Relaxed structures from a DFT study of H2 adsorbed on bare Ir(111)

They can include metastable forms and reference structures, such as a clean host or a free molecule. Learned potentials proposed many of the starting structures, and made any amorphous part.

A slab (H2Ir64), relaxed in r2SCAN+rVV10 with the first 32 atoms held:
66
Lattice="10.8437 0 0 -5.4218 9.3909 0 0 0 24" pbc="T T F"
Ir 0 1.565 5
Ir 2.711 1.565 5
Ir 5.422 1.565 5
Ir 8.133 1.565 5
Ir -1.355 3.913 5
Ir 1.355 3.913 5
Ir 4.066 3.913 5
Ir 6.777 3.913 5
Ir -2.711 6.261 5
Ir 0 6.261 5
Ir 2.711 6.261 5
Ir 5.422 6.261 5
Ir -4.066 8.608 5
Ir -1.355 8.608 5
Ir 1.355 8.608 5
Ir 4.066 8.608 5
Ir 1.355 0.783 7.213
Ir 4.066 0.783 7.213
Ir 6.777 0.783 7.213
Ir 9.488 0.783 7.213
Ir 0 3.13 7.213
Ir 2.711 3.13 7.213
Ir 5.422 3.13 7.213
Ir 8.133 3.13 7.213
Ir -1.355 5.478 7.213
Ir 1.355 5.478 7.213
Ir 4.066 5.478 7.213
Ir 6.777 5.478 7.213
Ir -2.711 7.826 7.213
Ir 0 7.826 7.213
Ir 2.711 7.826 7.213
Ir 5.422 7.826 7.213
Ir -1.35 2.345 9.393
Ir 1.361 2.345 9.393
Ir 4.072 2.344 9.393
Ir 6.783 2.345 9.393
Ir -2.705 4.692 9.393
Ir 0.006 4.692 9.393
Ir 2.717 4.692 9.393
Ir 5.427 4.692 9.393
Ir -4.061 7.04 9.393
Ir -1.35 7.04 9.393
Ir 1.361 7.04 9.393
Ir 4.072 7.04 9.393
Ir -5.416 9.388 9.393
Ir -2.705 9.388 9.393
Ir 0.005 9.388 9.393
Ir 2.717 9.388 9.393
Ir 0.005 1.562 11.564
Ir 2.716 1.563 11.564
Ir 5.427 1.563 11.564
Ir 8.138 1.562 11.564
Ir -1.35 3.91 11.564
Ir 1.361 3.91 11.564
Ir 4.072 3.91 11.564
Ir 6.782 3.91 11.564
Ir -2.706 6.257 11.564
Ir 0.006 6.257 11.564
Ir 2.716 6.258 11.564
Ir 5.427 6.258 11.564
Ir -4.062 8.605 11.564
Ir -1.351 8.605 11.566
Ir 1.362 8.605 11.564
Ir 4.072 8.605 11.564
H -0.936 8.861 14.524
H -1.241 8.666 15.176

A slab (H2Ir64), relaxed in r2SCAN+rVV10 with the first 32 atoms held:
66
Lattice="10.8437 0 0 -5.4218 9.3909 0 0 0 24" pbc="T T F"
Ir 0 1.565 5
Ir 2.711 1.565 5
Ir 5.422 1.565 5
Ir 8.133 1.565 5
Ir -1.355 3.913 5
Ir 1.355 3.913 5
Ir 4.066 3.913 5
Ir 6.777 3.913 5
Ir -2.711 6.261 5
Ir 0 6.261 5
Ir 2.711 6.261 5
Ir 5.422 6.261 5
Ir -4.066 8.608 5
Ir -1.355 8.608 5
Ir 1.355 8.608 5
Ir 4.066 8.608 5
Ir 1.355 0.783 7.213
Ir 4.066 0.783 7.213
Ir 6.777 0.783 7.213
Ir 9.488 0.783 7.213
Ir 0 3.13 7.213
Ir 2.711 3.13 7.213
Ir 5.422 3.13 7.213
Ir 8.133 3.13 7.213
Ir -1.355 5.478 7.213
Ir 1.355 5.478 7.213
Ir 4.066 5.478 7.213
Ir 6.777 5.478 7.213
Ir -2.711 7.826 7.213
Ir 0 7.826 7.213
Ir 2.711 7.826 7.213
Ir 5.422 7.826 7.213
Ir -1.35 2.344 9.393
Ir 1.361 2.344 9.393
Ir 4.072 2.345 9.393
Ir 6.783 2.345 9.393
Ir -2.705 4.692 9.393
Ir 0.006 4.692 9.394
Ir 2.716 4.692 9.393
Ir 5.427 4.692 9.393
Ir -4.061 7.04 9.393
Ir -1.35 7.04 9.393
Ir 1.361 7.04 9.393
Ir 4.072 7.04 9.392
Ir -5.416 9.388 9.393
Ir -2.706 9.388 9.393
Ir 0.006 9.388 9.393
Ir 2.717 9.388 9.392
Ir 0.005 1.562 11.564
Ir 2.716 1.562 11.564
Ir 5.427 1.562 11.565
Ir 8.138 1.562 11.564
Ir -1.351 3.909 11.564
Ir 1.361 3.909 11.564
Ir 4.072 3.91 11.565
Ir 6.783 3.91 11.564
Ir -2.707 6.257 11.564
Ir 0.005 6.258 11.567
Ir 2.717 6.257 11.564
Ir 5.427 6.258 11.564
Ir -4.061 8.605 11.564
Ir -1.35 8.606 11.564
Ir 1.361 8.606 11.564
Ir 4.071 8.605 11.564
H 0.275 6.008 14.775
H -0.255 6.529 14.823

A slab (H2Ir64), relaxed in r2SCAN+rVV10 with the first 32 atoms held:
66
Lattice="10.8437 0 0 -5.4218 9.3909 0 0 0 24" pbc="T T F"
Ir 0 1.565 5
Ir 2.711 1.565 5
Ir 5.422 1.565 5
Ir 8.133 1.565 5
Ir -1.355 3.913 5
Ir 1.355 3.913 5
Ir 4.066 3.913 5
Ir 6.777 3.913 5
Ir -2.711 6.261 5
Ir 0 6.261 5
Ir 2.711 6.261 5
Ir 5.422 6.261 5
Ir -4.066 8.608 5
Ir -1.355 8.608 5
Ir 1.355 8.608 5
Ir 4.066 8.608 5
Ir 1.355 0.783 7.213
Ir 4.066 0.783 7.213
Ir 6.777 0.783 7.213
Ir 9.488 0.783 7.213
Ir 0 3.13 7.213
Ir 2.711 3.13 7.213
Ir 5.422 3.13 7.213
Ir 8.133 3.13 7.213
Ir -1.355 5.478 7.213
Ir 1.355 5.478 7.213
Ir 4.066 5.478 7.213
Ir 6.777 5.478 7.213
Ir -2.711 7.826 7.213
Ir 0 7.826 7.213
Ir 2.711 7.826 7.213
Ir 5.422 7.826 7.213
Ir 1.362 2.349 9.387
Ir 4.078 2.342 9.398
Ir 6.784 2.341 9.389
Ir 9.488 2.341 9.39
Ir -2.707 4.694 9.386
Ir 0.011 4.703 9.391
Ir 2.714 4.703 9.388
Ir 5.427 4.695 9.388
Ir -4.063 7.042 9.389
Ir -1.343 7.044 9.392
Ir 4.065 7.043 9.392
Ir 1.365 7.051 9.407
Ir -2.699 9.389 9.392
Ir 0.016 9.38 9.406
Ir 2.706 9.379 9.405
Ir 5.418 9.385 9.394
Ir 0.007 1.57 11.561
Ir 2.708 1.571 11.563
Ir 5.417 1.589 11.561
Ir 8.146 1.587 11.559
Ir -1.351 3.912 11.56
Ir 1.356 3.906 11.56
Ir 4.063 3.925 11.557
Ir 6.782 3.917 11.56
Ir -0.028 6.243 11.558
Ir 2.732 6.236 11.6
Ir -2.712 6.258 11.56
Ir 5.435 6.258 11.564
Ir -4.064 8.612 11.56
Ir -1.382 8.607 11.563
Ir 4.104 8.622 11.56
Ir 1.339 8.641 11.733
H 2.021 7.434 12.765
H 1.054 9.095 13.223

A slab (H2Ir64), relaxed in rev-vdW-DF2 with the first 32 atoms held:
66
Lattice="10.9141 0 0 -5.4571 9.4519 0 0 0 24.156" pbc="T T F"
Ir 0 1.575 5.033
Ir 2.729 1.575 5.033
Ir 5.457 1.575 5.033
Ir 8.186 1.575 5.033
Ir -1.364 3.938 5.033
Ir 1.364 3.938 5.033
Ir 4.092 3.938 5.033
Ir 6.821 3.938 5.033
Ir -2.729 6.302 5.033
Ir 0 6.302 5.033
Ir 2.729 6.302 5.033
Ir 5.457 6.302 5.033
Ir -4.092 8.664 5.033
Ir -1.364 8.664 5.033
Ir 1.364 8.664 5.033
Ir 4.092 8.664 5.033
Ir 1.364 0.788 7.26
Ir 4.092 0.788 7.26
Ir 6.821 0.788 7.26
Ir 9.55 0.788 7.26
Ir 0 3.15 7.26
Ir 2.729 3.15 7.26
Ir 5.457 3.15 7.26
Ir 8.186 3.15 7.26
Ir -1.364 5.514 7.26
Ir 1.364 5.514 7.26
Ir 4.092 5.514 7.26
Ir 6.821 5.514 7.26
Ir -2.729 7.877 7.26
Ir 0 7.877 7.26
Ir 2.729 7.877 7.26
Ir 5.457 7.877 7.26
Ir -1.36 2.36 9.454
Ir 1.369 2.36 9.454
Ir 4.098 2.36 9.454
Ir 6.826 2.36 9.454
Ir -2.724 4.723 9.454
Ir 0.005 4.723 9.454
Ir 2.733 4.723 9.454
Ir 5.462 4.723 9.454
Ir -4.088 7.086 9.454
Ir -1.36 7.086 9.453
Ir 1.369 7.086 9.453
Ir 4.098 7.086 9.454
Ir -5.452 9.449 9.454
Ir -2.724 9.449 9.454
Ir 0.005 9.449 9.454
Ir 2.733 9.449 9.454
Ir 0.004 1.573 11.64
Ir 2.732 1.573 11.64
Ir 5.461 1.573 11.64
Ir 8.189 1.573 11.64
Ir -1.361 3.936 11.64
Ir 1.368 3.936 11.64
Ir 4.097 3.936 11.64
Ir 6.825 3.936 11.64
Ir -2.725 6.299 11.639
Ir 0.004 6.299 11.64
Ir 2.732 6.299 11.639
Ir 5.461 6.299 11.64
Ir -4.089 8.662 11.64
Ir -1.361 8.662 11.639
Ir 1.368 8.662 11.64
Ir 4.096 8.662 11.64
H -0.007 6.366 14.79
H -0.003 6.329 15.542

A slab (H2Ir64), relaxed in vdW-DF2 with the first 32 atoms held:
66
Lattice="11.2731 0 0 -5.6365 9.7628 0 0 0 24.9504" pbc="T T F"
Ir 0 1.627 5.198
Ir 2.818 1.627 5.198
Ir 5.637 1.627 5.198
Ir 8.455 1.627 5.198
Ir -1.409 4.068 5.198
Ir 1.409 4.068 5.198
Ir 4.227 4.068 5.198
Ir 7.045 4.068 5.198
Ir -2.818 6.509 5.198
Ir 0 6.509 5.198
Ir 2.818 6.509 5.198
Ir 5.637 6.509 5.198
Ir -4.227 8.949 5.198
Ir -1.409 8.949 5.198
Ir 1.409 8.949 5.198
Ir 4.227 8.949 5.198
Ir 1.409 0.814 7.499
Ir 4.227 0.814 7.499
Ir 7.045 0.814 7.499
Ir 9.864 0.814 7.499
Ir 0 3.254 7.499
Ir 2.818 3.254 7.499
Ir 5.637 3.254 7.499
Ir 8.455 3.254 7.499
Ir -1.409 5.695 7.499
Ir 1.409 5.695 7.499
Ir 4.227 5.695 7.499
Ir 7.045 5.695 7.499
Ir -2.818 8.136 7.499
Ir 0 8.136 7.499
Ir 2.818 8.136 7.499
Ir 5.637 8.136 7.499
Ir -1.407 2.439 9.761
Ir 1.411 2.439 9.761
Ir 4.229 2.44 9.761
Ir 7.048 2.44 9.761
Ir -2.816 4.88 9.761
Ir 0.002 4.88 9.761
Ir 2.82 4.88 9.761
Ir 5.639 4.88 9.761
Ir -4.225 7.321 9.761
Ir -1.407 7.321 9.761
Ir 1.411 7.321 9.761
Ir 4.229 7.321 9.761
Ir -5.635 9.762 9.761
Ir -2.816 9.762 9.761
Ir 0.002 9.762 9.761
Ir 2.82 9.762 9.761
Ir 0.003 1.626 12.023
Ir 2.821 1.626 12.023
Ir 5.639 1.626 12.023
Ir 8.457 1.626 12.023
Ir -1.407 4.066 12.023
Ir 1.412 4.066 12.023
Ir 4.23 4.066 12.023
Ir 7.048 4.066 12.023
Ir -2.816 6.507 12.023
Ir 0.003 6.507 12.024
Ir 2.821 6.507 12.023
Ir 5.639 6.507 12.023
Ir -4.225 8.948 12.023
Ir -1.407 8.948 12.023
Ir 1.412 8.948 12.023
Ir 4.23 8.948 12.023
H 0.011 6.564 15.317
H 0.009 6.501 16.051

A slab (H2Ir64), relaxed in rev-vdW-DF2 with the first 32 atoms held:
66
Lattice="10.9141 0 0 -5.4571 9.4519 0 0 0 24.156" pbc="T T F"
Ir 0 1.575 5.033
Ir 2.729 1.575 5.033
Ir 5.457 1.575 5.033
Ir 8.186 1.575 5.033
Ir -1.364 3.938 5.033
Ir 1.364 3.938 5.033
Ir 4.092 3.938 5.033
Ir 6.821 3.938 5.033
Ir -2.729 6.302 5.033
Ir 0 6.302 5.033
Ir 2.729 6.302 5.033
Ir 5.457 6.302 5.033
Ir -4.092 8.664 5.033
Ir -1.364 8.664 5.033
Ir 1.364 8.664 5.033
Ir 4.092 8.664 5.033
Ir 1.364 0.788 7.26
Ir 4.092 0.788 7.26
Ir 6.821 0.788 7.26
Ir 9.55 0.788 7.26
Ir 0 3.15 7.26
Ir 2.729 3.15 7.26
Ir 5.457 3.15 7.26
Ir 8.186 3.15 7.26
Ir -1.364 5.514 7.26
Ir 1.364 5.514 7.26
Ir 4.092 5.514 7.26
Ir 6.821 5.514 7.26
Ir -2.729 7.877 7.26
Ir 0 7.877 7.26
Ir 2.729 7.877 7.26
Ir 5.457 7.877 7.26
Ir -1.358 2.362 9.449
Ir 1.37 2.367 9.45
Ir 6.825 2.359 9.448
Ir -2.721 4.724 9.449
Ir 5.461 4.723 9.448
Ir -4.087 7.085 9.449
Ir 4.092 7.083 9.45
Ir -5.452 9.449 9.448
Ir -2.72 9.447 9.449
Ir 4.099 2.36 9.45
Ir 0.009 4.731 9.459
Ir 2.732 4.724 9.457
Ir -1.352 7.086 9.458
Ir 1.369 7.084 9.463
Ir 0.007 9.445 9.457
Ir 2.727 9.444 9.45
Ir -0.001 1.572 11.635
Ir 2.729 1.575 11.633
Ir 5.462 1.591 11.638
Ir 8.192 1.575 11.635
Ir -1.378 3.925 11.637
Ir 4.113 3.927 11.638
Ir 6.827 3.936 11.636
Ir -2.745 6.29 11.637
Ir 5.464 6.301 11.634
Ir -4.096 8.663 11.635
Ir 4.098 8.665 11.634
Ir 1.369 3.898 11.661
Ir -0.034 6.283 11.692
Ir 2.783 6.305 11.663
Ir -1.401 8.687 11.662
Ir 1.399 8.698 11.663
H 1.357 5.498 12.678
H -0.032 7.896 12.679

A slab (H2Ir64), relaxed in vdW-DF2 with the first 32 atoms held:
66
Lattice="11.2731 0 0 -5.6365 9.7628 0 0 0 24.9504" pbc="T T F"
Ir 0 1.627 5.198
Ir 2.818 1.627 5.198
Ir 5.637 1.627 5.198
Ir 8.455 1.627 5.198
Ir -1.409 4.068 5.198
Ir 1.409 4.068 5.198
Ir 4.227 4.068 5.198
Ir 7.045 4.068 5.198
Ir -2.818 6.509 5.198
Ir 0 6.509 5.198
Ir 2.818 6.509 5.198
Ir 5.637 6.509 5.198
Ir -4.227 8.949 5.198
Ir -1.409 8.949 5.198
Ir 1.409 8.949 5.198
Ir 4.227 8.949 5.198
Ir 1.409 0.814 7.499
Ir 4.227 0.814 7.499
Ir 7.045 0.814 7.499
Ir 9.864 0.814 7.499
Ir 0 3.254 7.499
Ir 2.818 3.254 7.499
Ir 5.637 3.254 7.499
Ir 8.455 3.254 7.499
Ir -1.409 5.695 7.499
Ir 1.409 5.695 7.499
Ir 4.227 5.695 7.499
Ir 7.045 5.695 7.499
Ir -2.818 8.136 7.499
Ir 0 8.136 7.499
Ir 2.818 8.136 7.499
Ir 5.637 8.136 7.499
Ir -1.405 2.442 9.756
Ir 1.412 2.449 9.758
Ir 4.232 2.439 9.756
Ir 7.046 2.438 9.755
Ir -2.813 4.881 9.755
Ir 0.008 4.891 9.769
Ir 2.818 4.882 9.765
Ir 5.638 4.88 9.754
Ir -4.223 7.32 9.755
Ir -1.397 7.321 9.767
Ir 1.41 7.318 9.773
Ir 4.222 7.316 9.757
Ir -5.634 9.762 9.755
Ir -2.81 9.758 9.756
Ir 0.004 9.756 9.765
Ir 2.812 9.755 9.758
Ir -0.003 1.625 12.016
Ir 2.818 1.629 12.014
Ir 5.639 1.648 12.02
Ir 8.461 1.627 12.016
Ir 1.411 4.017 12.049
Ir -1.43 4.053 12.019
Ir 4.249 4.055 12.02
Ir 7.05 4.066 12.016
Ir -2.842 6.495 12.019
Ir 5.641 6.511 12.015
Ir -4.232 8.948 12.016
Ir 1.455 8.996 12.049
Ir 4.23 8.951 12.016
Ir -0.053 6.484 12.086
Ir 2.888 6.517 12.051
Ir -1.46 8.98 12.052
H 1.393 5.681 13.013
H -0.039 8.153 13.016
